Relaxed point defects in Be2Sn2AsP3 (C2)

Each is one defect in a periodic cell, named by the atoms that it adds and removes. Nearby atoms may have rearranged, and its site needn't be the most stable one. Unless it was free, the lattice is the bulk crystal's, which may come from another functional.

Ge in place of one P atom (As16Be32GeP47Sn32, charge -1), relaxed in r2SCAN:
128
Lattice="4.8297 10.9181 -9.7909 -4.8297 10.9181 9.7909 14.6548 0 -4.9062" pbc="T T T"
P 18.254 9.856 -12.271
Be 16.431 10.926 -11.692
P 14.738 9.584 -11.274
Sn 12.815 10.983 -10.431
As 10.958 9.285 -9.8
Sn 15.226 8.257 -9.182
Sn 9.1 10.99 -9.168
Sn 15.244 13.706 -9.193
P 13.294 6.861 -8.342
P 7.17 9.581 -8.347
P 13.307 12.323 -8.349
Be 5.424 10.854 -7.979
Be 11.589 8.197 -7.9
Be 11.619 13.653 -7.912
P 15.862 4.408 -7.358
P 9.735 7.152 -7.357
P 15.861 9.876 -7.364
P 9.792 12.61 -7.372
P 15.862 15.329 -7.37
Be 14.017 5.455 -6.801
Be 7.897 8.2 -6.782
Be 14.018 10.918 -6.805
Be 7.995 13.704 -6.827
Be 14.024 16.377 -6.808
Ge 6.285 12.308 -6.533
P 12.322 4.123 -6.37
P 6.197 6.864 -6.37
P 12.319 9.594 -6.372
P 12.329 15.052 -6.376
Sn 4.344 13.682 -5.551
Sn 10.397 5.533 -5.543
Sn 4.279 8.277 -5.522
Sn 10.371 10.979 -5.539
Sn 10.391 16.444 -5.535
As 14.651 1.086 -4.949
As 8.55 3.824 -4.906
As 2.434 6.558 -4.902
As 8.531 9.283 -4.878
As 2.441 12.025 -4.904
As 8.56 14.744 -4.903
Sn 12.828 2.805 -4.273
Sn 6.697 5.534 -4.285
Sn 12.818 8.253 -4.293
Sn 6.662 11.029 -4.334
Sn 12.81 13.716 -4.289
Sn 6.686 16.425 -4.281
Sn 12.807 19.166 -4.291
P 10.884 1.409 -3.451
P 10.882 6.864 -3.451
P 10.88 12.316 -3.454
P 10.88 17.776 -3.45
P 4.762 4.135 -3.448
P 4.774 9.592 -3.429
P 4.744 15.05 -3.448
Be 9.175 2.735 -3.006
Be 3.052 5.465 -3.004
Be 9.181 8.192 -3.017
Be 3.058 10.918 -3.013
Be 9.171 13.645 -3.002
Be 3.06 16.375 -3.004
Be 9.173 19.105 -3.007
P 7.324 1.685 -2.458
P 7.328 7.147 -2.463
P 13.445 9.871 -2.468
P 7.326 12.593 -2.464
P 13.447 15.335 -2.47
P 7.326 18.053 -2.467
P 13.43 4.42 -2.445
Be 5.482 2.735 -1.9
Be 11.604 5.465 -1.92
Be 5.481 8.193 -1.907
Be 11.602 10.919 -1.908
Be 5.488 13.653 -1.913
Be 11.604 16.381 -1.906
Be 5.487 19.103 -1.903
P 3.787 1.4 -1.472
P 9.913 4.131 -1.482
P 3.793 6.865 -1.488
P 9.906 9.587 -1.485
P 3.79 12.317 -1.48
P 9.91 15.049 -1.481
P 3.795 17.765 -1.488
Sn 7.981 10.996 -0.652
Sn 1.855 2.795 -0.623
Sn 7.983 5.526 -0.65
Sn 1.857 8.254 -0.643
Sn 1.865 13.717 -0.642
Sn 7.978 16.443 -0.639
Sn 1.879 19.166 -0.639
As 6.133 3.831 -0.009
As 0.018 6.545 -0.001
As 6.14 9.283 -0.014
As 0.015 12.013 -0.006
As 6.132 14.736 -0.009
As 0.017 17.47 -0.013
Sn 4.272 5.54 0.601
Sn 10.404 8.26 0.601
Sn 4.281 10.985 0.605
Sn 10.394 13.718 0.607
Sn 4.286 16.45 0.612
P 8.471 6.862 1.439
P 2.349 9.589 1.448
P 8.466 12.318 1.441
P 2.349 15.054 1.448
P 2.361 4.146 1.452
Be 0.63 5.454 1.904
Be 6.761 8.193 1.883
Be 0.641 10.92 1.892
Be 6.761 13.651 1.889
Be 0.641 16.387 1.89
P 4.917 7.144 2.431
P 11.031 9.866 2.43
P 4.911 12.599 2.431
Be 3.071 8.185 2.991
Be 9.182 10.919 2.968
Be 3.07 13.65 2.99
P 1.377 6.853 3.425
P 7.492 9.583 3.409
P 1.375 12.316 3.42
Sn -0.555 8.251 4.255
Sn 5.57 10.987 4.255
Sn -0.558 13.716 4.255
As -2.402 6.548 4.889
As 3.722 9.279 4.885
As -2.402 12.01 4.895
Sn 1.867 10.984 5.511
P -0.067 9.588 6.345
Be -1.776 10.919 6.793

Ge in place of one P atom (As16Be32GeP47Sn32, charge +1), relaxed in r2SCAN:
128
Lattice="4.8297 10.9181 -9.7909 -4.8297 10.9181 9.7909 14.6548 0 -4.9062" pbc="T T T"
Be 16.435 10.94 -11.693
P 14.743 9.585 -11.274
Sn 12.813 10.988 -10.442
As 17.075 6.553 -9.817
As 10.974 9.274 -9.808
Sn 15.224 8.256 -9.183
Sn 9.12 10.983 -9.203
Sn 15.229 13.718 -9.184
P 13.287 6.862 -8.352
P 13.304 12.317 -8.352
P 7.194 9.579 -8.34
Be 5.446 10.787 -8.091
Be 11.581 8.191 -7.904
Be 11.639 13.655 -7.932
P 15.845 4.421 -7.382
P 9.732 7.142 -7.354
P 15.843 9.873 -7.362
P 9.796 12.591 -7.386
P 3.625 9.883 -7.325
P 15.837 15.33 -7.349
Be 8.063 13.751 -6.952
Be 14.008 5.463 -6.807
Be 7.901 8.181 -6.771
Be 14.007 10.918 -6.801
Be 14.009 16.385 -6.803
P 12.318 4.131 -6.375
P 6.201 6.855 -6.361
P 12.312 9.588 -6.378
Ge 6.277 12.369 -6.43
P 12.31 15.042 -6.363
Sn 10.372 16.428 -5.557
Sn 10.39 5.53 -5.533
Sn 4.282 8.251 -5.51
Sn 10.375 10.971 -5.533
Sn 4.272 13.733 -5.532
As 8.549 3.824 -4.898
As 8.544 9.267 -4.871
As 2.424 12.024 -4.886
As 8.495 14.7 -4.911
Sn 12.795 2.825 -4.269
Sn 6.693 5.524 -4.275
Sn 12.803 8.255 -4.291
Sn 6.665 10.969 -4.281
Sn 12.803 13.704 -4.28
Sn 6.649 16.432 -4.286
Sn 12.807 19.162 -4.289
P 10.876 1.41 -3.443
P 4.753 4.136 -3.445
P 10.871 6.868 -3.447
P 4.745 9.574 -3.411
P 10.867 12.311 -3.45
P 4.719 15.06 -3.414
P 10.858 17.766 -3.448
Be 9.168 2.74 -3.003
Be 3.047 5.467 -3.018
Be 9.174 8.185 -3.004
Be 3.046 10.919 -3.002
Be 9.146 13.611 -3.015
Be 3.033 16.382 -2.99
Be 9.167 19.106 -3.016
P 7.319 1.687 -2.464
P 13.408 4.445 -2.451
P 7.314 7.144 -2.454
P 13.428 9.87 -2.467
P 13.433 15.325 -2.465
P 7.318 18.048 -2.471
P 7.302 12.582 -2.434
Be 5.486 2.738 -1.909
Be 11.587 5.478 -1.914
Be 5.477 8.188 -1.895
Be 11.592 10.915 -1.905
Be 5.468 13.644 -1.898
Be 11.593 16.368 -1.918
Be 5.483 19.103 -1.913
P 3.791 1.4 -1.487
P 9.904 4.135 -1.474
P 3.778 6.869 -1.491
P 9.899 9.587 -1.469
P 3.775 12.314 -1.465
P 9.889 15.04 -1.499
P 3.794 17.771 -1.471
Sn 1.875 2.814 -0.668
Sn 1.865 19.158 -0.652
Sn 7.981 5.531 -0.645
Sn 1.846 8.257 -0.64
Sn 7.967 10.976 -0.632
Sn 1.848 13.713 -0.629
Sn 7.968 16.438 -0.646
As 0.009 1.132 -0.019
As 6.138 3.828 -0.008
As 0.006 6.553 -0.006
As 6.125 9.277 0.012
As 0.005 12.006 0.001
As 6.129 14.737 0.002
As 0.015 17.47 0.014
Sn 4.293 5.551 0.579
Sn 10.392 8.256 0.611
Sn 4.267 10.983 0.622
Sn 10.388 13.711 0.593
Sn 4.271 16.439 0.621
P 2.347 4.172 1.414
P 8.457 6.865 1.456
P 2.332 9.588 1.453
P 8.458 12.324 1.453
P 2.336 15.05 1.459
Be 0.61 5.475 1.897
Be 6.758 8.189 1.893
Be 0.626 10.919 1.896
Be 6.749 13.646 1.896
Be 0.632 16.375 1.907
P 4.89 7.143 2.44
P 11.023 9.877 2.44
P 4.897 12.602 2.441
Be 3.052 8.192 2.999
Be 9.181 10.917 2.961
Be 3.059 13.649 3.001
P 1.36 6.859 3.422
P 7.489 9.599 3.439
P 1.367 12.314 3.421
Sn -0.572 8.256 4.257
Sn 5.552 10.994 4.262
Sn -0.558 13.713 4.261
As -2.41 6.553 4.904
As 3.714 9.283 4.89
As -2.405 12.011 4.89
Sn 1.857 10.988 5.508
P -0.074 9.59 6.344
Be -1.779 10.918 6.777

Ge in place of one P atom (As16Be32GeP47Sn32, atomic moments summing to 0.6 μB), loosely relaxed in r2SCAN:
128
Lattice="4.8297 10.9181 -9.7909 -4.8297 10.9181 9.7909 14.6548 0 -4.9062" pbc="T T T"
Be 16.438 10.936 -11.693
P 14.747 9.588 -11.273
Sn 12.819 10.988 -10.438
As 10.972 9.28 -9.807
Sn 15.227 8.261 -9.179
Sn 9.112 10.981 -9.192
Sn 15.237 13.715 -9.185
P 7.187 9.572 -8.352
P 13.306 12.32 -8.351
P 13.293 6.863 -8.348
Be 5.453 10.827 -8.058
Be 11.587 8.195 -7.901
Be 11.621 13.651 -7.918
P 15.855 4.417 -7.374
P 9.737 7.149 -7.356
P 15.854 9.877 -7.36
P 9.787 12.59 -7.38
P 15.848 15.334 -7.359
P 3.623 9.876 -7.342
Be 8.047 13.751 -6.895
Be 14.014 5.462 -6.803
Be 7.899 8.19 -6.778
Be 14.013 10.921 -6.802
Be 14.012 16.382 -6.8
Ge 6.25 12.329 -6.472
P 12.32 4.131 -6.37
P 6.2 6.857 -6.368
P 12.316 9.592 -6.374
P 12.317 15.043 -6.371
Sn 10.389 5.533 -5.536
Sn 4.288 8.266 -5.513
Sn 10.374 10.972 -5.53
Sn 4.289 13.729 -5.527
Sn 10.388 16.442 -5.541
As 14.652 1.111 -4.95
As 8.548 3.823 -4.904
As 2.428 6.559 -4.909
As 8.536 9.274 -4.877
As 2.429 12.023 -4.893
As 8.523 14.727 -4.906
Sn 12.811 2.817 -4.27
Sn 6.698 5.531 -4.28
Sn 12.807 8.257 -4.288
Sn 6.667 10.992 -4.292
Sn 12.812 13.711 -4.284
Sn 6.663 16.439 -4.28
Sn 12.808 19.173 -4.29
P 10.875 12.318 -3.451
P 10.88 1.41 -3.449
P 4.759 4.137 -3.45
P 10.875 6.865 -3.447
P 4.757 9.585 -3.415
P 4.733 15.061 -3.425
P 10.874 17.777 -3.445
Be 9.172 2.738 -3.004
Be 3.051 5.467 -3.012
Be 9.177 8.189 -3.009
Be 3.052 10.923 -3.001
Be 9.159 13.633 -3.006
Be 3.043 16.384 -2.995
Be 9.174 19.112 -3.008
P 7.323 1.687 -2.461
P 13.42 4.438 -2.45
P 7.322 7.147 -2.459
P 13.44 9.873 -2.467
P 13.442 15.332 -2.467
P 7.327 18.057 -2.467
P 7.316 12.589 -2.447
Be 5.484 2.738 -1.906
Be 11.591 5.472 -1.913
Be 5.481 8.189 -1.896
Be 11.598 10.919 -1.908
Be 5.479 13.652 -1.901
Be 11.598 16.375 -1.909
Be 5.486 19.106 -1.908
P 3.791 1.401 -1.483
P 9.904 4.132 -1.476
P 3.783 6.866 -1.49
P 9.904 9.587 -1.48
P 3.782 12.319 -1.469
P 9.899 15.046 -1.489
P 3.795 17.771 -1.482
Sn 1.864 2.804 -0.65
Sn 1.869 19.161 -0.651
Sn 7.977 5.531 -0.646
Sn 1.853 8.258 -0.64
Sn 7.976 10.983 -0.639
Sn 1.853 13.718 -0.637
Sn 7.971 16.443 -0.643
As 6.133 3.826 -0.008
As 0.009 6.554 -0.004
As 6.131 9.279 -0.001
As 0.012 12.011 -0.004
As 6.129 14.739 -0.003
As 0.013 17.472 0.001
Sn 4.282 5.545 0.59
Sn 10.394 8.257 0.604
Sn 4.275 10.985 0.614
Sn 10.392 13.712 0.6
Sn 4.279 16.449 0.616
P 2.348 4.157 1.431
P 8.462 6.862 1.448
P 2.341 9.592 1.45
P 8.46 12.325 1.444
P 2.345 15.052 1.45
Be 0.621 5.467 1.9
Be 6.757 8.19 1.892
Be 0.635 10.922 1.895
Be 6.756 13.654 1.895
Be 0.638 16.38 1.897
P 4.902 7.143 2.435
P 11.027 9.871 2.429
P 4.907 12.602 2.434
Be 3.062 8.193 2.994
Be 9.18 10.919 2.961
Be 3.066 13.651 2.994
P 1.367 6.86 3.422
P 7.488 9.592 3.419
P 1.372 12.317 3.421
Sn -0.567 8.253 4.258
Sn 5.559 10.991 4.256
Sn -0.558 13.714 4.256
As -2.41 6.551 4.895
As 3.716 9.282 4.887
As -2.404 12.01 4.891
Sn 1.863 10.988 5.509
P -0.07 9.591 6.344
Be -1.778 10.919 6.785

C in place of one P atom (As6Be12CP17Sn12, charge +1), loosely relaxed in r2SCAN:
48
Lattice="-3.7051 8.1886 -4.8901 3.7051 8.1886 4.8901 4.8297 0 -9.7909" pbc="T T T"
Be 1.738 8.255 -12.81
P 2.366 9.739 -11.315
P 2.499 4.146 -11.179
As 4.764 6.608 -9.798
As 4.747 1.245 -9.7
Sn 2.918 8.398 -9.23
Sn 3.04 13.708 -9.186
Sn 2.759 2.907 -8.965
P 1.093 6.909 -8.34
Be 5.837 5.748 -8.067
Be -0.613 8.19 -7.836
Be 5.507 10.946 -7.849
P 3.612 9.929 -7.374
P 3.623 15.345 -7.36
C 2.422 3.961 -6.992
Be 2.011 5.653 -6.871
Be 1.746 10.969 -6.837
P 0.594 3.75 -6.507
P 6.229 6.891 -6.349
P 0.06 9.636 -6.346
Sn 3.94 2.925 -5.632
Sn 4.247 8.245 -5.62
Sn 4.283 13.757 -5.533
As 2.406 6.58 -4.902
As 2.436 12.031 -4.92
As 2.441 0.97 -4.846
Sn 0.584 8.321 -4.267
Sn 0.624 2.677 -4.2
Sn 0.618 13.764 -4.241
P 4.743 4.157 -3.538
P 4.693 9.425 -3.511
P -1.325 6.891 -3.429
Be 3.1 10.818 -3.095
Be 3.066 5.48 -3.018
P 1.218 4.423 -2.467
P 1.205 9.918 -2.416
P 1.268 15.329 -2.359
Be -0.63 5.471 -1.887
Be 5.458 8.151 -1.893
Be -0.646 10.973 -1.861
P 3.757 6.849 -1.448
Sn 1.833 2.846 -0.615
Sn 1.859 8.28 -0.617
Sn 2.093 13.689 -0.639
As 0.136 12.014 0.009
P 2.375 4.168 1.465
P 2.342 9.568 1.5
Be 3.078 8.257 3.085

C in place of one P atom (As6Be12CP17Sn12, atomic moments summing to 0.5 μB), loosely relaxed in r2SCAN:
48
Lattice="-3.7051 8.1886 -4.8901 3.7051 8.1886 4.8901 4.8297 0 -9.7909" pbc="T T T"
Be 1.711 8.008 -13.02
P 2.498 4.126 -11.251
C 2.603 9.858 -10.908
As 4.8 6.61 -9.808
As 4.8 11.988 -9.783
Sn 2.955 8.404 -9.325
Sn 2.985 13.719 -9.174
Sn 2.968 2.802 -9.146
P 1.121 6.898 -8.354
Be 5.452 5.482 -7.923
Be -0.621 8.18 -7.918
Be 5.475 10.922 -7.895
P 3.635 9.877 -7.366
P 3.665 4.378 -7.32
P 3.627 15.342 -7.33
Be 1.816 5.461 -6.811
Be 1.801 10.935 -6.806
P 0.088 4.136 -6.386
P 6.205 6.872 -6.378
P 0.084 9.599 -6.382
Sn 4.452 2.71 -5.565
Sn 4.264 8.263 -5.546
Sn 4.287 13.725 -5.508
As 2.488 1.114 -4.921
As 2.422 6.55 -4.905
As 2.422 12.018 -4.898
Sn 0.615 2.798 -4.302
Sn 0.584 8.283 -4.289
Sn 0.541 13.699 -4.257
P 4.764 4.122 -3.455
P -1.333 6.848 -3.443
P 4.736 9.585 -3.437
Be 3.063 5.457 -3.012
Be 3.009 10.917 -2.992
P 1.213 4.424 -2.461
P 1.224 15.336 -2.468
P 1.128 9.886 -2.424
Be -0.629 5.459 -1.882
Be 5.483 8.207 -1.893
Be -0.874 10.768 -1.802
P 3.795 6.846 -1.473
Sn 1.84 13.702 -0.66
Sn 1.87 2.816 -0.634
Sn 1.873 8.264 -0.646
As -0.002 1.122 -0.038
P 2.37 9.603 1.438
P 2.308 4.109 1.484
Be 3.081 8.192 2.955

C in place of one P atom (As16Be32CP47Sn32, charge -1), relaxed in r2SCAN:
128
Lattice="4.8297 10.9181 -9.7909 -4.8297 10.9181 9.7909 14.6548 0 -4.9062" pbc="T T T"
P 18.265 9.886 -12.252
Be 16.427 10.948 -11.681
P 14.737 9.597 -11.269
Sn 12.806 10.991 -10.428
As 10.959 9.291 -9.79
Sn 15.218 8.262 -9.182
Sn 9.098 10.993 -9.169
Sn 15.237 13.7 -9.19
P 13.288 6.864 -8.338
P 7.161 9.605 -8.328
P 13.292 12.324 -8.337
Be 11.581 8.199 -7.894
Be 5.456 10.953 -7.9
Be 11.581 13.653 -7.896
P 15.857 9.869 -7.355
P 9.724 12.613 -7.35
P 15.856 15.33 -7.366
P 15.848 4.414 -7.347
P 9.73 7.151 -7.347
Be 14 5.466 -6.783
Be 7.89 8.202 -6.786
Be 14.015 10.92 -6.798
Be 7.87 13.652 -6.801
Be 14.017 16.378 -6.798
P 6.198 6.86 -6.363
P 12.317 9.594 -6.369
P 6.152 12.364 -6.375
P 12.318 15.048 -6.367
P 12.336 4.117 -6.314
Sn 4.194 13.901 -5.723
Sn 10.406 5.532 -5.533
Sn 4.267 8.264 -5.532
Sn 10.382 10.987 -5.538
Sn 10.381 16.441 -5.532
As 14.605 1.149 -4.88
As 8.559 3.824 -4.895
As 2.427 6.557 -4.89
As 8.538 9.288 -4.885
As 2.481 12.063 -4.919
As 8.531 14.748 -4.899
Sn 6.698 5.523 -4.278
Sn 12.8 8.244 -4.289
Sn 6.664 11.016 -4.301
Sn 12.809 13.711 -4.282
Sn 6.669 16.453 -4.275
Sn 12.812 19.181 -4.278
Sn 12.875 2.983 -4.084
P 4.736 15.043 -3.492
P 10.915 1.446 -3.433
P 4.755 4.135 -3.44
P 10.928 6.798 -3.414
P 4.759 9.591 -3.438
P 10.872 12.321 -3.445
P 10.875 17.784 -3.445
Be 9.185 2.731 -2.987
Be 3.042 5.461 -2.99
Be 9.201 8.156 -2.994
Be 3.056 10.934 -3.012
Be 9.164 13.657 -3.003
Be 3.058 16.387 -3.002
Be 9.166 19.119 -3.003
P 7.321 1.691 -2.455
C 13.443 4.354 -2.465
P 7.328 7.135 -2.454
P 13.437 9.863 -2.46
P 7.315 12.603 -2.46
P 13.437 15.333 -2.461
P 7.317 18.069 -2.455
Be 11.924 5.262 -2.001
Be 5.477 2.734 -1.891
Be 5.48 8.184 -1.893
Be 11.601 10.917 -1.901
Be 5.468 13.655 -1.92
Be 11.595 16.383 -1.898
Be 5.476 19.116 -1.89
P 3.779 1.402 -1.468
P 9.977 4.122 -1.49
P 3.778 6.853 -1.461
P 9.913 9.576 -1.475
P 3.785 12.314 -1.468
P 9.901 15.048 -1.471
P 3.784 17.777 -1.466
Sn 8.02 5.507 -0.653
Sn 1.839 2.785 -0.617
Sn 1.829 8.226 -0.619
Sn 7.982 10.981 -0.645
Sn 1.856 13.718 -0.638
Sn 7.969 16.449 -0.638
Sn 1.86 19.182 -0.626
As 6.134 3.832 -0.002
As -0.016 6.518 0.04
As 6.135 9.28 -0.003
As 0.016 12.012 0.004
As 6.132 14.738 0.002
As 0.015 17.476 0.002
Sn 4.234 5.508 0.631
Sn 10.42 8.227 0.601
Sn 4.27 10.978 0.622
Sn 10.393 13.718 0.621
Sn 4.28 16.45 0.623
P 8.467 6.856 1.443
P 8.458 12.319 1.45
P 2.271 4.134 1.47
P 2.333 9.581 1.457
P 2.343 15.053 1.456
Be 6.751 8.184 1.893
Be 0.629 10.916 1.905
Be 6.762 13.653 1.926
Be 0.634 16.383 1.901
Be 0.305 5.274 2.004
P 4.892 7.135 2.437
P 11.015 9.869 2.433
P 4.903 12.599 2.442
Be 3.028 8.152 2.992
Be 9.172 10.934 3.012
Be 3.065 13.653 3.004
P 1.311 6.793 3.398
P 7.484 9.584 3.42
P 1.371 12.316 3.428
Sn -0.553 8.246 4.273
Sn 5.582 11.011 4.28
Sn -0.56 13.713 4.264
As -2.374 6.517 4.867
As 3.719 9.284 4.88
As -2.404 12.013 4.902
Sn 1.864 10.986 5.52
P -0.075 9.599 6.356
Be -1.786 10.922 6.804

Ti in place of one Sn atom (As6Be12P18Sn11Ti), loosely relaxed in r2SCAN:
48
Lattice="-3.7051 8.1886 -4.8901 3.7051 8.1886 4.8901 4.8297 0 -9.7909" pbc="T T T"
Be 1.756 8.179 -12.799
P 2.499 4.13 -11.237
P 2.415 9.625 -11.243
As 4.818 6.552 -9.785
Sn 2.964 8.281 -9.177
Sn 2.956 13.691 -9.187
Sn 2.988 2.791 -9.136
P 1.059 6.851 -8.324
Be 5.46 5.458 -7.884
Be -0.641 8.182 -7.9
Be 5.496 10.922 -7.895
P 3.611 15.307 -7.358
P 3.635 4.349 -7.259
P 3.636 9.878 -7.349
Be 1.776 5.453 -6.786
Be 1.778 10.913 -6.81
P 0.074 4.137 -6.37
P 6.194 6.864 -6.373
P 0.075 9.584 -6.364
Ti 4.297 2.798 -5.525
Sn 4.269 8.264 -5.525
Sn 4.267 13.71 -5.524
As 2.527 1.161 -4.938
As 2.411 6.56 -4.897
As 2.413 12.006 -4.908
Sn 0.612 2.81 -4.293
Sn 0.561 8.268 -4.269
Sn 0.57 13.719 -4.283
P 4.719 4.076 -3.508
P -1.361 6.862 -3.425
P 4.751 9.588 -3.434
Be 3.049 5.469 -3.001
Be 3.044 10.92 -3.002
P 1.213 15.335 -2.463
P 1.211 4.423 -2.444
P 1.195 9.872 -2.438
Be -0.639 5.463 -1.89
Be 5.49 8.193 -1.907
Be -0.651 10.927 -1.894
P 3.785 6.868 -1.476
Sn 1.854 2.8 -0.629
Sn 1.853 8.258 -0.624
Sn 1.855 13.728 -0.629
As 0.001 1.086 -0.007
As 0.008 12.014 -0.001
P 2.381 9.592 1.449
P 2.347 4.139 1.455
Be 3.077 8.19 2.983

Ti in place of one Sn atom (As6Be12P18Sn11Ti, charge +2), loosely relaxed in r2SCAN:
48
Lattice="-3.7051 8.1886 -4.8901 3.7051 8.1886 4.8901 4.8297 0 -9.7909" pbc="T T T"
Be 1.77 8.139 -12.799
P 2.478 4.14 -11.261
P 2.483 9.491 -11.243
As 4.814 1.033 -9.786
As 4.754 12.006 -9.756
As 4.807 6.499 -9.744
Sn 2.894 2.676 -9.27
Sn 2.976 8.241 -9.137
Sn 2.973 13.756 -9.062
P 1.063 6.815 -8.313
Be 5.629 5.52 -7.925
Be 5.513 10.915 -7.9
Be -0.576 7.962 -7.561
P 3.651 9.857 -7.357
P 3.638 15.353 -7.271
P 3.215 3.938 -7.098
Be 1.791 10.887 -6.815
Be 1.631 5.423 -6.719
P 6.161 6.828 -6.312
P 0.067 9.582 -6.341
Ti 5.044 3.269 -5.674
As 2.816 1.99 -5.625
Sn 4.177 8.193 -5.564
Sn 4.233 13.675 -5.492
As 2.359 6.498 -4.871
As 2.373 11.957 -4.9
Sn 0.66 2.913 -4.309
Sn 0.56 13.706 -4.281
Sn 0.543 8.234 -4.235
P 4.736 4.09 -3.454
P 4.66 9.534 -3.514
P -1.376 6.827 -3.419
P -1.385 12.244 -3.403
Be 3.097 5.514 -2.954
Be 3.001 10.882 -2.997
P 1.168 15.332 -2.469
P 1.246 4.454 -2.409
P 1.18 9.833 -2.404
Be 5.557 8.315 -1.972
Be -0.64 5.45 -1.879
Be -0.655 10.854 -1.866
P 3.638 12.33 -1.485
P 3.843 6.947 -1.431
Sn 1.802 2.763 -0.633
Sn 1.858 8.239 -0.582
Sn 1.757 13.716 -0.608
P 2.438 9.613 1.442
Be 3.061 8.199 2.976

Ti in place of one Sn atom (As6Be12P18Sn11Ti, charge -2, atomic moments summing to 1.4 μB), loosely relaxed in r2SCAN:
48
Lattice="-3.7051 8.1886 -4.8901 3.7051 8.1886 4.8901 4.8297 0 -9.7909" pbc="T T T"
Be 1.793 8.191 -12.791
P 2.484 4.127 -11.266
P 2.46 9.631 -11.293
As 4.821 1.092 -9.796
As 4.828 6.543 -9.779
As 4.812 12.004 -9.8
Sn 2.961 8.297 -9.234
Sn 3 2.852 -9.113
Sn 2.919 13.687 -9.135
P 1.053 6.871 -8.322
Be 5.453 5.458 -7.881
Be -0.675 8.177 -7.911
Be 5.457 10.919 -7.903
P 3.608 9.882 -7.353
P 3.64 15.348 -7.352
P 3.636 4.397 -7.26
Be 1.79 5.466 -6.817
Be 1.765 10.941 -6.797
P 0.089 4.134 -6.364
P 6.203 6.857 -6.364
P 0.07 9.584 -6.37
Ti 4.304 2.801 -5.52
Sn 4.271 8.264 -5.539
Sn 4.276 13.734 -5.528
As 2.508 1.1 -4.932
As 2.414 6.548 -4.902
As 2.43 12.013 -4.892
Sn 0.631 2.746 -4.302
Sn 0.569 8.268 -4.273
Sn 0.565 13.724 -4.288
P 4.71 4.084 -3.455
P -1.351 6.85 -3.436
P 4.772 9.58 -3.439
Be 3.054 5.452 -2.987
Be 3.078 10.915 -2.997
P 1.198 4.41 -2.46
P 1.229 9.883 -2.447
P 1.201 15.324 -2.443
Be -0.638 5.455 -1.893
Be 5.492 8.189 -1.886
Be -0.634 10.901 -1.908
P 3.772 6.872 -1.485
Sn 1.851 2.8 -0.631
Sn 1.845 8.262 -0.615
Sn 1.847 13.693 -0.626
P 2.353 4.128 1.463
P 2.341 9.601 1.466
Be 3.061 8.193 2.987

Ti in place of one Sn atom (As6Be12P18Sn11Ti, charge -1, atomic moments summing to 0.8 μB), loosely relaxed in r2SCAN:
48
Lattice="-3.7051 8.1886 -4.8901 3.7051 8.1886 4.8901 4.8297 0 -9.7909" pbc="T T T"
Be 1.776 8.201 -12.792
P 2.491 4.128 -11.261
P 2.456 9.632 -11.258
As 4.826 6.541 -9.779
Sn 2.97 8.277 -9.21
Sn 2.943 13.698 -9.163
Sn 2.997 2.822 -9.138
P 1.052 6.865 -8.332
Be 5.452 5.444 -7.877
Be -0.657 8.195 -7.927
Be 5.474 10.922 -7.909
P 3.622 9.874 -7.358
P 3.629 15.333 -7.36
P 3.624 4.361 -7.27
Be 1.779 5.457 -6.812
Be 1.779 10.931 -6.811
P 0.077 4.138 -6.366
P 6.198 6.858 -6.374
P 0.074 9.588 -6.374
Ti 4.302 2.795 -5.529
Sn 4.271 8.26 -5.538
Sn 4.273 13.724 -5.533
As 2.494 1.144 -4.956
As 2.414 6.554 -4.91
As 2.425 12.01 -4.905
Sn 0.611 2.781 -4.297
Sn 0.571 8.27 -4.277
Sn 0.57 13.72 -4.291
P 4.735 4.083 -3.487
P -1.353 6.865 -3.433
P 4.766 9.586 -3.45
Be 3.061 5.452 -3.009
Be 3.064 10.919 -3.006
P 1.207 4.419 -2.462
P 1.211 15.337 -2.466
P 1.22 9.874 -2.447
Be -0.635 5.459 -1.896
Be 5.486 8.193 -1.904
Be -0.63 10.913 -1.902
P 3.778 6.864 -1.49
Sn 1.852 2.804 -0.641
Sn 1.847 8.25 -0.628
Sn 1.854 13.724 -0.633
As -0.001 1.092 -0.014
As 0 12.021 -0.012
P 2.353 9.595 1.445
P 2.353 4.13 1.452
Be 3.068 8.192 2.978

Ni in place of one Sn atom (As6Be12NiP18Sn11, charge -2, atomic moments summing to 1.5 μB), loosely relaxed in r2SCAN:
48
Lattice="-3.7051 8.1886 -4.8901 3.7051 8.1886 4.8901 4.8297 0 -9.7909" pbc="T T T"
Be 1.767 8.194 -12.791
P 2.295 9.671 -11.293
P 2.492 4.114 -11.228
As 4.81 1.093 -9.803
As 4.792 6.551 -9.764
As 4.805 12.011 -9.802
Sn 2.925 8.325 -9.266
Sn 2.884 13.66 -9.157
Sn 3.02 2.848 -9.059
P 1.092 6.84 -8.313
Be -0.627 8.212 -7.961
Be 5.477 10.922 -7.902
Be 5.409 5.422 -7.847
P 3.61 9.885 -7.38
P 3.618 15.311 -7.37
P 3.701 4.24 -7.099
Be 1.744 10.957 -6.858
Be 1.853 5.398 -6.782
P 0.079 4.124 -6.362
P 6.19 6.853 -6.367
P 0.069 9.589 -6.373
Ni 4.429 2.828 -5.461
Sn 4.266 8.277 -5.547
Sn 4.269 13.728 -5.522
As 2.664 1.234 -4.983
As 2.424 6.558 -4.891
As 2.41 12.008 -4.916
Sn 0.685 2.752 -4.309
Sn 0.562 8.261 -4.278
Sn 0.564 13.722 -4.28
P 4.642 4.055 -3.563
P -1.364 6.85 -3.437
P 4.763 9.592 -3.442
Be 3.081 5.46 -2.982
Be 3.045 10.912 -3.002
P 1.204 4.419 -2.458
P 1.225 15.347 -2.472
P 1.178 9.867 -2.433
Be -0.644 5.455 -1.889
Be 5.535 8.24 -1.859
Be -0.718 10.886 -1.893
P 3.794 6.89 -1.462
Sn 1.84 2.799 -0.635
Sn 1.837 8.245 -0.611
Sn 1.845 13.707 -0.641
P 2.374 9.607 1.448
P 2.334 4.135 1.456
Be 3.068 8.19 2.978
